Relaxed surfaces of YFe3Si2 (P63/mmc)

Miller indices refer to the conventional cell with roughly a = 4.0 Å, c = 13.3 Å. A slab's termination, or an adsorbate's site, needn't be the most stable one. Unless it was free, the lattice is the bulk crystal's, which may come from another functional.

A (0001) slab (6 Fe, 4 Si and 2 Y atoms, net moment 11.8 μB), relaxed in r2SCAN with the first 4 atoms held:
12
Lattice="3.9541 0 0 -1.9771 3.4244 0 0 0 26.6558" pbc="T T F"
Y 0 0 12.372
Si 0 2.283 14.284
Fe 1.977 1.141 14.757
Fe 0 0 15.689
Si 1.977 1.141 7.663
Fe 0 2.283 8.089
Fe 0 0 9.025
Fe 1.977 1.141 9.997
Si 0 2.283 10.478
Fe 0 2.283 16.626
Si 1.977 1.141 17.103
Y 0 0 18.819

A (0001) slab (12 Fe, 8 Si and 4 Y atoms, net moment 24.4 μB), relaxed in r2SCAN:
24
Lattice="3.9541 0 0 0 6.8487 0 0 0 28.5672" pbc="T T F"
Y 0 6.846 7.959
Si 0 2.355 9.538
Si 1.977 5.615 9.54
Fe 1.977 1.125 9.984
Fe 0 4.591 10.063
Fe 0 0.012 10.986
Fe 1.977 3.418 10.954
Fe 0 2.286 11.885
Fe 1.977 5.707 11.898
Si 1.977 1.143 12.363
Si 0 4.568 12.386
Y 0 0.004 14.279
Y 1.977 3.429 14.288
Si 1.977 1.143 16.181
Si 0 4.567 16.204
Fe 0 2.282 16.669
Fe 1.977 5.71 16.682
Fe 1.977 3.436 17.581
Fe 0 6.843 17.613
Fe 1.977 1.166 18.505
Fe 0 4.549 18.583
Si 0 2.19 19.027
Si 1.977 5.779 19.029
Y 1.977 3.421 20.608
